Relaxed point defects in Lu2SiO5 (C2/c)

Each is one defect in a periodic cell, named by the atoms that it adds and removes. Nearby atoms may have rearranged, and its site needn't be the most stable one. Unless it was free, the lattice is the bulk crystal's, which may come from another functional.

Nb in place of one Lu atom (Lu23NbO60Si12, charge +1, atomic moments summing to 0.9 μB), loosely relaxed in HSE06:
96
Lattice="-5.4506 0 8.651 -7.128 9.9612 -0.0065 -7.128 -9.9612 -0.0065" pbc="T T T"
Lu -7.873 -8.31 0.303
Lu -7.793 -1.719 0.289
Lu -7.846 4.916 0.293
O -10.442 0.479 0.45
O -3.204 -2.848 0.553
O -3.214 3.814 0.557
O -7.898 9.353 0.839
O -7.934 -3.964 0.881
O -7.955 2.655 0.88
O -6.595 -6.706 1.177
O -6.574 -0.042 1.187
O -6.616 6.591 1.183
Lu -10.028 -4.105 1.383
Lu -2.888 -0.808 1.39
Lu -10.04 2.501 1.397
O -5.221 -4.299 1.519
O -9.785 -1.89 1.461
O -12.341 -1.013 1.522
O -2.674 1.412 1.473
O -5.218 2.34 1.515
O -9.836 4.696 1.483
Si -10.787 -0.614 1.628
Si -3.659 2.714 1.666
Si -10.787 6.023 1.658
Si -6.205 6.028 2.65
Si -6.181 -0.606 2.65
Si -13.334 2.716 2.653
O -11.775 -4.323 2.771
O -7.172 -1.904 2.794
O -4.62 -0.979 2.811
O -14.338 1.426 2.83
O -11.782 2.308 2.783
O -7.199 4.727 2.786
Lu -6.955 -4.121 2.916
Lu -14.089 -0.801 2.911
Lu -6.968 2.507 2.898
O -10.397 -6.731 3.145
O -10.343 -0.005 3.06
O -10.369 6.576 3.127
O -9.055 -3.933 3.408
O -9.064 2.684 3.42
O -9.057 9.345 3.436
O -13.752 -2.84 3.762
O -6.608 0.476 3.783
O -13.739 3.819 3.764
Lu -9.137 -1.681 4.027
Lu -9.151 4.926 4.041
Lu -9.138 -8.32 4.089
Lu -10.56 -4.928 4.58
Lu -10.581 1.713 4.609
Lu -10.55 8.316 4.602
O -5.916 -3.765 4.871
O -13.162 -0.463 4.893
O -5.955 2.849 4.86
O -10.653 -2.672 5.202
O -10.672 3.944 5.217
O -10.63 -9.3 5.33
O -9.23 -6.518 5.415
O -9.312 0.072 5.477
O -9.322 6.691 5.507
Lu -12.745 -2.506 5.731
Lu -5.639 0.834 5.711
Lu -12.76 4.147 5.742
O -12.52 -4.729 5.84
O -7.92 -2.312 5.838
O -5.367 -1.387 5.912
O -12.602 1.914 5.862
O -7.938 4.316 5.86
Si -13.506 -6.029 5.985
Si -6.364 -2.696 6.003
O -15.159 0.928 6.017
Si -13.562 0.595 6.054
Si -8.913 -6.066 6.929
Si -16.037 -2.701 6.96
Si -8.91 0.603 6.958
O -9.905 -4.781 7.15
O -14.48 -2.351 7.128
O -16.996 -1.355 7.075
O -7.337 0.97 7.115
O -9.892 1.909 7.125
Lu -9.659 -2.543 7.234
Lu -9.687 4.136 7.247
O -14.496 4.273 7.151
Nb -16.894 0.761 7.285
O -13.096 -6.62 7.443
O -13.089 0.02 7.488
O -13.112 6.666 7.458
O -11.617 -9.242 7.781
O -11.747 -2.702 7.752
O -11.77 3.954 7.769
O -16.497 2.712 7.961
O -16.544 -3.75 8.088
O -9.335 -0.497 8.07
Lu -11.877 -4.943 8.353
Lu -11.865 1.698 8.353
Lu -11.85 8.26 8.38

Nb in place of one Lu atom (Lu23NbO60Si12, atomic moments summing to 1.8 μB), relaxed in HSE06:
96
Lattice="-5.4506 0 8.651 -7.128 9.9612 -0.0065 -7.128 -9.9612 -0.0065" pbc="T T T"
Lu -7.83 -8.359 0.286
Lu -7.815 -1.704 0.286
Lu -7.834 4.94 0.282
O -10.436 0.515 0.521
O -3.226 -2.835 0.559
O -3.23 3.821 0.557
O -7.94 -3.967 0.876
O -7.944 2.676 0.875
O -7.931 9.319 0.884
O -6.594 -6.712 1.173
O -6.601 -0.035 1.203
O -6.603 6.588 1.182
Lu -10.036 -4.104 1.384
Lu -2.9 -0.798 1.413
Lu -10.042 2.524 1.378
O -5.22 -4.314 1.518
O -9.79 -1.883 1.47
O -12.342 -1.02 1.536
O -2.666 1.414 1.471
O -5.209 2.332 1.523
O -9.81 4.729 1.503
Si -10.793 -0.6 1.651
Si -3.648 2.713 1.668
Si -10.791 6.034 1.667
Si -13.329 2.707 2.644
Si -6.201 6.026 2.648
Si -6.195 -0.602 2.667
O -11.771 -4.321 2.78
O -7.179 -1.909 2.801
O -4.635 -0.976 2.815
O -14.319 1.41 2.821
O -11.772 2.319 2.784
O -7.187 4.722 2.795
Lu -6.96 -4.128 2.911
Lu -14.094 -0.814 2.912
Lu -6.962 2.499 2.904
O -10.382 -6.718 3.141
O -10.37 -0.041 3.112
O -10.394 6.582 3.14
O -9.056 -3.933 3.41
O -9.055 2.678 3.418
O -9.053 9.336 3.446
O -13.754 -2.848 3.766
O -6.627 0.479 3.796
O -13.744 3.808 3.756
Lu -9.144 -1.688 4.037
Lu -9.149 4.927 4.026
Lu -9.129 -8.318 4.1
Lu -10.556 -4.93 4.59
Lu -10.57 1.703 4.602
Lu -10.551 8.328 4.627
O -5.948 -3.792 4.875
O -13.111 -0.475 4.883
O -5.927 2.85 4.853
O -10.664 -2.677 5.206
O -10.669 3.948 5.208
O -10.632 -9.315 5.273
O -9.224 -6.5 5.428
O -9.325 0.06 5.499
O -9.282 6.66 5.482
Lu -12.754 -2.51 5.732
Lu -5.601 0.832 5.744
Lu -12.761 4.134 5.731
O -7.941 -2.33 5.848
O -5.408 -1.39 5.832
O -7.933 4.283 5.848
O -12.525 -4.73 5.85
O -15.101 0.961 5.941
O -12.56 1.91 5.851
Si -13.498 -6.043 5.982
Si -6.378 -2.7 5.994
Si -13.529 0.595 6.028
Si -8.91 -6.041 6.945
Si -16.05 -2.707 6.94
O -17.077 -1.429 7.008
Si -8.917 0.606 6.972
O -9.913 -4.751 7.133
O -14.498 -2.318 7.121
O -7.351 0.972 7.119
O -9.895 1.916 7.13
O -14.489 4.323 7.137
Lu -9.674 -2.524 7.241
Lu -9.679 4.136 7.236
Nb -16.843 0.769 7.258
O -13.086 -6.63 7.44
O -13.078 0.031 7.478
O -13.1 6.699 7.455
O -11.715 -9.366 7.786
O -11.764 -2.696 7.756
O -11.767 3.958 7.759
O -16.475 2.792 8.017
O -16.508 -3.772 8.075
O -9.356 -0.483 8.089
Lu -11.872 -4.955 8.351
Lu -11.861 1.702 8.361
Lu -11.846 8.327 8.362

Nb in place of one Lu atom (Lu23NbO60Si12, charge -1, atomic moments summing to 0.9 μB), loosely relaxed in HSE06:
96
Lattice="-5.4506 0 8.651 -7.128 9.9612 -0.0065 -7.128 -9.9612 -0.0065" pbc="T T T"
Lu -7.845 -8.363 0.298
Lu -7.841 -1.686 0.282
Lu -7.828 4.948 0.285
O -10.349 0.485 0.536
O -3.231 -2.841 0.551
O -3.232 3.808 0.563
O -7.941 -3.965 0.874
O -7.935 2.688 0.868
O -7.953 9.293 0.917
O -6.607 -6.695 1.174
O -6.63 -0.023 1.217
O -6.594 6.588 1.188
Lu -10.044 2.497 1.337
Lu -10.032 -4.118 1.391
Lu -2.905 -0.809 1.431
O -5.218 -4.321 1.513
O -9.795 -1.906 1.5
O -12.333 -1.011 1.539
O -2.686 1.398 1.485
O -5.211 2.334 1.533
O -9.799 4.729 1.503
Si -10.781 -0.597 1.65
Si -3.648 2.706 1.684
Si -10.788 6.027 1.66
Si -13.325 2.705 2.633
Si -6.21 -0.603 2.677
Si -6.195 6.026 2.652
O -11.766 -4.324 2.785
O -7.195 -1.911 2.807
O -4.657 -1.008 2.797
O -14.321 1.412 2.803
O -11.769 2.309 2.764
O -7.18 4.721 2.803
Lu -6.956 -4.128 2.907
Lu -14.09 -0.814 2.912
Lu -6.963 2.49 2.91
O -10.375 -6.713 3.149
O -10.371 -0.055 3.129
O -10.398 6.575 3.134
O -9.051 -3.943 3.417
O -9.05 2.676 3.411
O -9.039 9.303 3.451
O -13.743 -2.851 3.774
O -6.634 0.476 3.806
O -13.718 3.807 3.752
Lu -9.15 -1.696 4.036
Lu -9.151 4.924 4.013
Lu -9.133 -8.339 4.146
Lu -10.555 -4.931 4.602
Lu -10.558 1.699 4.582
Lu -10.569 8.336 4.63
O -5.957 -3.793 4.88
O -13.062 -0.47 4.871
O -5.929 2.858 4.855
O -10.693 -9.372 5.154
O -10.67 -2.678 5.207
O -10.663 3.955 5.203
O -9.199 -6.467 5.422
O -9.349 0.049 5.517
O -9.278 6.65 5.474
Lu -12.757 -2.501 5.739
Lu -12.753 4.132 5.731
O -5.429 -1.39 5.826
Lu -5.58 0.844 5.786
O -12.488 1.914 5.85
O -7.935 4.287 5.839
O -12.528 -4.725 5.863
O -7.953 -2.34 5.854
O -15.014 1.038 5.886
Si -13.502 -6.04 5.984
Si -6.387 -2.7 6.002
Si -13.479 0.613 6.008
Si -8.901 -6.024 6.948
Si -16.057 -2.71 6.931
O -17.103 -1.456 6.999
Si -8.936 0.606 6.986
O -9.915 -4.732 7.119
O -14.507 -2.304 7.114
O -7.381 0.979 7.133
O -9.902 1.921 7.143
O -14.478 4.348 7.133
Lu -9.686 -2.513 7.243
Nb -16.865 0.785 7.189
Lu -9.671 4.132 7.231
O -13.108 -6.62 7.447
O -13.036 0.028 7.456
O -13.101 6.708 7.463
O -11.83 -9.395 7.814
O -11.774 -2.684 7.764
O -11.758 3.967 7.758
O -16.47 2.844 8.037
O -16.48 -3.786 8.073
O -9.382 -0.479 8.106
Lu -11.87 -4.959 8.347
Lu -11.854 1.705 8.368
Lu -11.847 8.368 8.358

Nb in place of one Lu atom (Lu23NbO60Si12, charge -2, atomic moments summing to 1.7 μB), loosely relaxed in HSE06:
96
Lattice="-5.4506 0 8.651 -7.128 9.9612 -0.0065 -7.128 -9.9612 -0.0065" pbc="T T T"
Lu -7.828 -8.366 0.282
Lu -7.99 -1.509 0.295
Lu -7.89 4.938 0.288
O -9.523 0.304 0.379
O -3.234 -2.884 0.561
O -3.23 3.827 0.571
O -7.995 -3.905 0.911
O -7.894 2.741 0.912
O -7.937 9.317 0.918
O -6.697 -6.663 1.198
O -6.58 0.004 1.207
O -6.656 6.534 1.214
Si -10.881 -0.503 1.331
Lu -10.077 -4.072 1.406
Lu -2.904 -0.824 1.411
O -2.69 1.385 1.405
Lu -9.978 2.277 1.407
O -9.894 -1.903 1.533
O -5.192 2.355 1.541
O -9.834 4.67 1.536
O -5.257 -4.307 1.55
Si -3.62 2.7 1.675
Si -10.808 5.983 1.674
O -12.362 -1.238 1.761
Si -6.207 -0.571 2.678
Si -13.377 2.77 2.658
Si -6.229 6.042 2.699
O -11.807 -4.358 2.819
O -7.258 -1.827 2.832
O -4.66 -1.009 2.79
O -10.385 0.192 2.833
O -11.802 2.48 2.785
Lu -7.01 -4.057 2.929
Lu -14.091 -0.801 2.948
O -14.316 1.433 2.856
Lu -6.927 2.544 2.937
O -7.202 4.736 2.885
O -10.411 6.564 3.136
O -10.33 -6.761 3.154
O -9.106 -3.928 3.434
O -9.024 2.67 3.453
O -9.082 9.33 3.45
O -13.783 -2.843 3.825
O -6.571 0.542 3.793
O -13.827 3.861 3.776
Lu -9.295 -1.622 3.915
Lu -9.174 4.902 4.004
Lu -9.12 -8.363 4.228
Lu -10.624 1.727 4.531
Lu -10.587 -4.953 4.611
Lu -10.58 8.333 4.635
O -13.036 -0.427 4.832
O -5.972 -3.761 4.886
O -5.85 2.903 4.869
O -10.691 -2.672 5.205
O -10.682 3.948 5.215
O -10.612 -9.354 5.319
O -9.386 0.086 5.438
O -9.308 -6.543 5.52
O -9.29 6.613 5.459
O -5.469 -1.346 5.713
Lu -12.775 4.178 5.729
Lu -12.754 -2.445 5.789
O -7.993 -2.321 5.817
Lu -5.535 0.849 5.776
O -12.569 1.974 5.808
O -12.552 -4.683 5.895
O -7.937 4.252 5.855
Si -13.494 -6.023 5.998
Si -6.417 -2.642 5.988
Si -13.46 0.617 6
O -15.039 0.919 6.011
Si -16.079 -2.742 6.911
O -17.149 -1.509 6.941
Si -8.931 0.594 6.925
Si -8.939 -6.09 7.031
O -14.55 -2.278 7.099
O -7.371 0.986 7.07
O -14.519 4.344 7.127
O -9.947 -4.795 7.222
Lu -9.701 -2.554 7.24
O -9.911 1.895 7.155
Lu -9.684 4.11 7.235
O -12.826 -0.02 7.346
O -13.089 -6.614 7.453
O -13.101 6.785 7.454
Nb -16.712 0.566 7.605
O -11.753 -9.382 7.808
O -11.8 -2.66 7.793
O -11.781 3.988 7.753
O -9.317 -0.524 8.038
O -16.506 -3.8 8.063
O -16.395 2.726 8.114
Lu -11.942 -4.885 8.391
Lu -11.856 1.719 8.388
Lu -11.77 8.356 8.486

Nb in place of one Lu atom (Lu23NbO60Si12, charge -3, atomic moments summing to 0.9 μB), loosely relaxed in HSE06:
96
Lattice="-5.4506 0 8.651 -7.128 9.9612 -0.0065 -7.128 -9.9612 -0.0065" pbc="T T T"
Lu -7.769 -8.385 0.281
Lu -8.028 -1.473 0.303
Lu -7.905 4.928 0.291
O -9.376 0.328 0.387
O -3.222 -2.882 0.563
O -3.255 3.86 0.567
O -8.014 -3.927 0.914
O -7.884 2.757 0.917
O -7.896 9.314 0.902
O -6.679 -6.658 1.208
O -6.569 0 1.192
O -6.674 6.512 1.233
Lu -10.093 -4.043 1.422
Lu -2.875 -0.811 1.394
Si -10.933 -0.504 1.368
O -2.664 1.408 1.383
Lu -10.013 2.205 1.399
O -5.255 -4.297 1.546
O -5.18 2.35 1.538
O -9.829 4.675 1.545
O -9.876 -1.888 1.598
Si -3.61 2.713 1.663
Si -10.804 5.984 1.677
O -12.364 -1.308 1.841
O -4.654 -1.033 2.737
Si -6.197 -0.582 2.658
Si -13.373 2.767 2.669
Si -6.241 6.037 2.723
O -11.815 -4.353 2.839
O -7.249 -1.834 2.829
O -14.312 1.427 2.846
O -11.802 2.503 2.843
Lu -7.019 -4.064 2.922
O -10.379 0.166 2.896
Lu -6.936 2.534 2.928
O -7.199 4.724 2.922
Lu -14.095 -0.807 2.956
O -10.311 -6.739 3.139
O -10.418 6.55 3.146
O -9.107 -3.93 3.446
O -9.073 9.303 3.419
O -9.02 2.656 3.475
O -13.803 -2.852 3.849
O -6.568 0.533 3.771
O -13.856 3.852 3.782
Lu -9.292 -1.611 3.915
Lu -9.182 4.882 4.004
Lu -9.125 -8.362 4.23
Lu -10.615 1.718 4.548
Lu -10.587 -4.948 4.62
Lu -10.592 8.339 4.605
O -13.042 -0.423 4.824
O -5.987 -3.776 4.88
O -5.866 2.895 4.874
O -10.698 -9.356 5.112
O -10.692 -2.664 5.213
O -10.69 3.944 5.226
O -9.325 -6.551 5.531
O -9.365 0.088 5.461
O -9.312 6.564 5.481
O -5.491 -1.353 5.653
Lu -12.781 4.174 5.727
Lu -12.754 -2.433 5.805
O -7.99 -2.34 5.845
Lu -5.536 0.832 5.758
O -12.588 1.974 5.827
O -12.557 -4.685 5.897
O -7.94 4.242 5.88
Si -13.496 -6.03 6.007
Si -6.408 -2.65 5.988
Si -13.473 0.609 6
O -15.056 0.893 6.014
O -17.158 -1.479 6.841
Si -16.106 -2.72 6.903
Si -8.923 0.611 6.945
Si -8.944 -6.089 7.038
O -14.564 -2.294 7.097
O -7.361 0.987 7.094
O -14.525 4.359 7.115
O -9.948 -4.785 7.213
Lu -9.708 -2.544 7.247
O -9.905 1.913 7.165
Lu -9.701 4.149 7.239
O -12.792 -0.054 7.312
O -13.051 6.786 7.443
O -13.073 -6.616 7.46
O -11.709 -9.397 7.777
O -11.804 -2.671 7.8
Nb -16.671 0.521 7.783
O -11.791 3.989 7.75
O -9.322 -0.513 8.048
O -16.569 -3.732 8.093
O -16.39 2.757 8.139
Lu -11.943 -4.88 8.393
Lu -11.872 1.715 8.387
Lu -11.672 8.334 8.514

Nb in place of one Lu atom (Lu23NbO60Si12, charge -4, atomic moments summing to 1.6 μB), relaxed in HSE06:
96
Lattice="-5.4506 0 8.651 -7.128 9.9612 -0.0065 -7.128 -9.9612 -0.0065" pbc="T T T"
O -8.855 0.794 0.058
Lu -7.755 -8.378 0.248
Lu -8.158 -1.37 0.168
Lu -7.948 5.023 0.279
O -3.179 -2.92 0.573
O -3.318 3.863 0.58
O -7.891 9.333 0.867
O -8.039 -3.982 0.952
O -6.567 -0.111 1.127
O -7.832 2.963 1.059
O -6.598 -6.668 1.159
O -6.746 6.548 1.315
Lu -10.107 -4.044 1.448
Lu -2.874 -0.811 1.374
O -2.684 1.418 1.417
Lu -9.917 2.228 1.43
O -5.263 -4.279 1.546
Si -10.916 -0.541 1.453
O -5.237 2.313 1.526
O -9.852 4.659 1.58
O -9.807 -1.882 1.692
Si -3.677 2.702 1.66
Si -10.814 5.976 1.697
O -12.362 -1.291 1.806
Si -6.194 -0.608 2.623
Si -13.35 2.753 2.627
O -4.653 -1.075 2.688
O -14.343 1.447 2.751
O -11.795 2.434 2.843
Si -6.269 6.091 2.799
O -11.837 -4.299 2.872
Lu -7.027 -4.064 2.923
O -7.211 -1.858 2.936
Lu -14.104 -0.774 2.919
O -10.276 0.149 2.919
Lu -6.898 2.609 2.998
O -10.392 -6.713 3.131
O -7.2 4.793 3.121
O -10.439 6.533 3.166
O -9.067 9.251 3.37
O -9.106 -3.969 3.482
O -9.008 2.633 3.534
O -6.554 0.55 3.702
O -13.828 3.831 3.75
O -13.778 -2.747 3.895
Lu -9.231 -1.627 3.966
Lu -9.229 4.858 4.05
Lu -9.175 -8.373 4.14
Lu -10.614 -4.959 4.647
O -12.823 -0.272 4.601
Lu -10.635 1.673 4.571
Lu -10.603 8.344 4.579
O -6.007 -3.802 4.911
O -3.67 0.59 4.891
O -5.875 2.913 4.947
O -10.659 -2.683 5.245
O -10.737 3.891 5.237
O -9.331 -6.595 5.526
O -9.367 0.078 5.484
O -9.432 6.523 5.519
O -5.488 -1.367 5.647
O -15.005 0.793 5.747
Lu -5.541 0.821 5.739
Lu -12.816 4.152 5.734
Lu -12.7 -2.341 5.815
O -12.587 -4.656 5.909
O -7.987 -2.346 5.882
Si -13.425 0.567 5.856
O -7.993 4.246 5.926
Si -13.54 -5.988 6.046
Si -6.407 -2.655 6
O -12.607 1.969 5.967
O -17.096 -1.425 6.82
Si -16.133 -2.742 6.912
Si -8.957 -6.122 7.034
O -14.556 -2.457 7.038
O -12.747 -0.327 7.039
Si -8.958 0.618 6.97
O -7.397 1.02 7.097
O -14.557 4.389 7.108
O -9.974 -4.828 7.208
O -9.983 1.879 7.196
Lu -9.713 -2.575 7.278
Lu -9.777 4.116 7.274
O -13.139 -6.56 7.508
O -13.041 6.829 7.466
O -11.72 -9.386 7.708
O -11.864 4.042 7.745
O -11.798 -2.693 7.827
Nb -16.376 0.459 7.872
O -9.303 -0.547 8.049
O -16.632 -3.706 8.133
O -16.335 2.72 8.145
Lu -11.973 -4.857 8.391
Lu -12.163 1.677 8.414
Lu -11.658 8.4 8.46

Hf in place of one Lu atom (HfLu23O60Si12, charge +1), loosely relaxed in r2SCAN:
96
Lattice="-5.4506 0 8.651 -7.128 9.9612 -0.0065 -7.128 -9.9612 -0.0065" pbc="T T T"
Lu -7.831 -8.33 0.29
Lu -7.797 -1.718 0.292
Lu -7.853 4.92 0.29
O -10.465 0.457 0.435
O -3.198 -2.853 0.539
O -3.209 3.814 0.539
O -7.943 -3.965 0.877
O -7.958 2.648 0.871
O -7.918 9.334 0.856
O -6.601 -6.691 1.181
O -6.597 -0.028 1.193
O -6.634 6.595 1.189
Lu -10.031 -4.113 1.399
Lu -2.893 -0.81 1.389
Lu -10.037 2.484 1.405
O -5.224 -4.296 1.52
O -9.785 -1.896 1.478
O -12.348 -1.029 1.545
O -2.657 1.413 1.503
O -5.21 2.333 1.51
O -9.84 4.684 1.475
Si -10.794 -0.616 1.633
Si -10.784 6.019 1.65
Si -3.65 2.719 1.657
Si -6.191 -0.607 2.653
Si -13.331 2.717 2.652
Si -6.214 6.023 2.654
O -11.777 -4.314 2.785
O -7.179 -1.911 2.79
O -4.626 -0.989 2.798
O -14.319 1.407 2.812
O -11.774 2.328 2.792
O -7.196 4.709 2.782
Lu -6.957 -4.128 2.911
Lu -14.095 -0.826 2.914
Lu -6.957 2.494 2.893
O -10.385 -6.7 3.132
O -10.332 0.015 3.057
O -10.353 6.581 3.118
O -9.05 -3.942 3.424
O -9.048 2.682 3.428
O -9.063 9.343 3.446
O -13.78 -2.861 3.783
O -6.605 0.469 3.8
O -13.767 3.803 3.778
Lu -9.132 -8.318 4.023
Lu -9.141 -1.677 4.023
Lu -9.141 4.929 4.037
Lu -10.564 -4.931 4.591
Lu -10.574 1.717 4.611
Lu -10.573 8.303 4.577
O -5.907 -3.765 4.855
O -13.14 -0.466 4.881
O -5.947 2.849 4.856
O -10.659 -2.667 5.198
O -10.671 3.96 5.21
O -10.607 -9.277 5.333
O -9.278 -6.569 5.44
O -9.323 0.064 5.481
O -9.358 6.709 5.53
Lu -12.748 -2.505 5.735
Lu -5.634 0.834 5.745
Lu -12.757 4.152 5.74
O -7.916 -2.306 5.832
O -12.516 -4.723 5.85
O -5.353 -1.387 5.894
O -12.58 1.922 5.853
O -7.937 4.328 5.857
Si -13.503 -6.029 5.985
Si -6.357 -2.696 5.995
Si -13.542 0.604 6.035
O -15.139 0.952 5.966
Si -8.92 -6.067 6.937
Si -16.043 -2.69 6.983
Si -8.918 0.607 6.961
O -9.906 -4.774 7.146
O -14.479 -2.35 7.132
O -16.974 -1.322 7.147
O -7.343 0.966 7.125
O -9.892 1.924 7.119
O -14.497 4.271 7.136
Lu -9.657 -2.534 7.226
Hf -16.852 0.769 7.219
Lu -9.687 4.15 7.243
O -13.088 -6.626 7.442
O -13.101 0.029 7.485
O -13.101 6.664 7.451
O -11.643 -9.28 7.79
O -11.744 -2.692 7.757
O -11.769 3.959 7.77
O -16.498 2.705 7.972
O -16.546 -3.746 8.11
O -9.354 -0.486 8.083
Lu -11.88 -4.941 8.355
Lu -11.861 1.701 8.352
Lu -11.861 8.286 8.383

Hf in place of one Lu atom (HfLu23O60Si12, charge -1), loosely relaxed in r2SCAN:
96
Lattice="-5.4506 0 8.651 -7.128 9.9612 -0.0065 -7.128 -9.9612 -0.0065" pbc="T T T"
Lu -7.904 -8.319 0.234
Lu -7.749 -1.77 0.272
Lu -7.901 4.917 0.321
O -10.393 0.521 0.389
O -3.169 -2.886 0.577
O -3.299 3.847 0.591
O -7.923 -4.021 0.839
O -7.897 9.373 0.839
O -7.948 2.644 0.937
O -6.656 -6.761 1.172
O -6.576 -0.058 1.168
O -6.615 6.606 1.172
Lu -10.039 -4.073 1.348
O -9.772 -1.872 1.344
Lu -2.878 -0.791 1.402
O -2.722 1.414 1.363
Lu -10.051 2.504 1.394
O -5.224 -4.312 1.482
O -12.316 -0.962 1.493
Si -10.747 -0.574 1.553
O -5.248 2.324 1.567
O -9.815 4.713 1.645
Si -3.68 2.703 1.693
Si -10.802 6.024 1.707
Si -6.182 -0.602 2.64
Si -13.307 2.677 2.626
Si -6.197 6.051 2.646
O -11.785 2.152 2.719
O -11.759 -4.297 2.764
O -7.147 -1.925 2.774
O -4.614 -0.937 2.805
O -7.197 4.752 2.822
Lu -6.969 -4.149 2.894
Lu -14.078 -0.748 2.91
Lu -6.997 2.526 2.939
O -10.26 0 2.998
O -14.366 1.469 2.967
O -10.411 -6.758 3.187
O -10.475 6.602 3.185
O -9.069 -3.825 3.33
O -9.026 9.289 3.396
O -9.086 2.706 3.479
O -13.473 3.874 3.675
O -13.725 -2.794 3.751
O -6.656 0.461 3.778
Lu -9.117 -1.633 4.013
Lu -9.221 4.939 4.056
Lu -9.079 -8.112 4.32
Lu -10.461 -4.874 4.588
Lu -10.634 1.728 4.596
Lu -10.518 8.39 4.611
O -6.015 -3.789 4.885
O -13.031 -0.457 4.855
O -6.002 2.83 4.885
O -8.616 -6.053 5.099
O -10.622 -2.648 5.199
O -10.758 3.962 5.239
O -10.63 -9.319 5.275
O -9.376 0.113 5.455
O -9.304 6.75 5.49
Lu -12.721 -2.517 5.721
Lu -5.622 0.819 5.713
O -12.557 -4.724 5.776
O -7.936 -2.245 5.842
Lu -12.945 4.128 5.787
O -5.37 -1.403 5.896
O -12.62 1.922 5.878
O -7.994 4.324 5.854
Si -13.553 -6.007 5.973
Si -6.39 -2.689 6.005
Si -13.496 0.543 6.048
O -15.093 0.783 6.035
Si -8.985 -6.311 6.781
O -9.969 -4.9 6.93
Si -16.041 -2.642 6.957
Si -8.949 0.585 6.951
O -14.46 -2.34 7.116
O -16.998 -1.304 7.106
O -7.372 0.957 7.07
Lu -9.627 -2.654 7.238
Hf -16.895 1.016 7.242
O -9.914 1.904 7.183
Lu -9.749 4.149 7.246
O -14.576 4.089 7.337
O -13.173 -6.576 7.45
O -12.953 -0.05 7.455
O -13.163 6.669 7.467
O -11.708 -9.229 7.738
O -11.708 -2.781 7.744
O -11.814 3.963 7.8
O -9.334 -0.565 8.034
O -16.552 -3.734 8.058
Lu -11.801 -5.049 8.332
O -16.709 2.88 8.27
Lu -11.878 1.704 8.387
Lu -11.829 8.319 8.353

Hf in place of one Lu atom (HfLu23O60Si12, charge -3), loosely relaxed in r2SCAN:
96
Lattice="-5.4506 0 8.651 -7.128 9.9612 -0.0065 -7.128 -9.9612 -0.0065" pbc="T T T"
Lu -7.96 -8.34 0.176
Lu -7.752 -1.813 0.269
Lu -7.892 4.951 0.349
O -10.3 0.555 0.518
O -3.179 -2.874 0.629
O -3.311 3.819 0.594
O -7.896 -4.064 0.84
O -7.975 2.655 0.947
O -7.886 9.418 0.89
O -6.748 -6.829 1.209
O -6.579 -0.073 1.161
O -6.572 6.606 1.179
O -2.762 1.373 1.285
Lu -10.006 -4.126 1.381
O -9.78 -1.901 1.356
Lu -2.862 -0.799 1.418
Lu -10.111 2.589 1.367
O -5.225 -4.336 1.453
O -12.308 -0.933 1.5
Si -10.729 -0.581 1.605
O -5.245 2.337 1.625
Si -3.654 2.671 1.706
O -9.793 4.759 1.701
Si -10.828 6.032 1.744
Si -6.177 -0.6 2.642
O -11.849 2.025 2.666
Si -13.356 2.641 2.662
Si -6.175 6.051 2.661
O -11.751 -4.351 2.788
O -7.13 -1.936 2.771
O -4.609 -0.93 2.802
O -7.215 4.774 2.837
Lu -6.958 -4.168 2.894
Lu -7.051 2.52 2.937
Lu -14.079 -0.687 2.961
O -10.278 -0.087 3.082
O -10.264 -6.779 3.16
O -14.449 1.531 3.174
O -10.612 6.544 3.26
O -8.988 8.983 3.316
O -9.047 -3.858 3.352
O -9.155 2.687 3.464
O -13.289 3.916 3.627
O -13.663 -2.768 3.753
O -6.654 0.469 3.768
Lu -9.109 -1.682 4.043
Lu -9.282 4.918 4.08
Lu -10.707 1.683 4.574
Lu -10.499 8.385 4.622
Hf -9.13 -7.852 4.687
Lu -10.448 -4.981 4.653
O -6.053 -3.79 4.926
O -12.86 -0.447 4.853
O -6.098 2.859 4.85
O -10.548 -9.303 5.147
O -8.307 -5.984 5.11
O -10.606 -2.662 5.219
O -10.789 3.927 5.264
O -9.433 0.113 5.47
O -9.313 6.71 5.502
Lu -12.678 -2.528 5.726
Lu -5.527 0.907 5.693
O -12.556 -4.728 5.78
O -5.363 -1.373 5.839
O -15.069 0.632 5.84
Lu -13.071 4.119 5.801
O -7.926 -2.192 5.864
O -12.651 1.929 5.912
O -8.016 4.342 5.875
Si -13.572 -5.992 5.973
Si -6.382 -2.646 6.013
Si -13.483 0.514 6.012
Si -9.018 -6.318 6.827
O -9.854 -4.792 6.93
Si -8.964 0.588 6.948
Si -16.037 -2.688 6.969
O -7.393 0.979 6.994
O -14.457 -2.358 7.102
O -17.019 -1.379 7.131
Lu -9.621 -2.635 7.244
O -9.943 1.89 7.228
Lu -16.846 0.978 7.314
Lu -9.778 4.124 7.256
O -13.19 -6.591 7.436
O -12.998 -0.047 7.46
O -14.612 4.122 7.456
O -13.169 6.745 7.495
O -11.821 -9.315 7.712
O -11.696 -2.782 7.751
O -11.843 3.97 7.815
O -9.309 -0.566 8.037
O -16.499 -3.792 8.074
Lu -11.677 -5.184 8.308
Lu -11.911 1.704 8.402
O -16.886 3.092 8.366
Lu -11.842 8.383 8.365
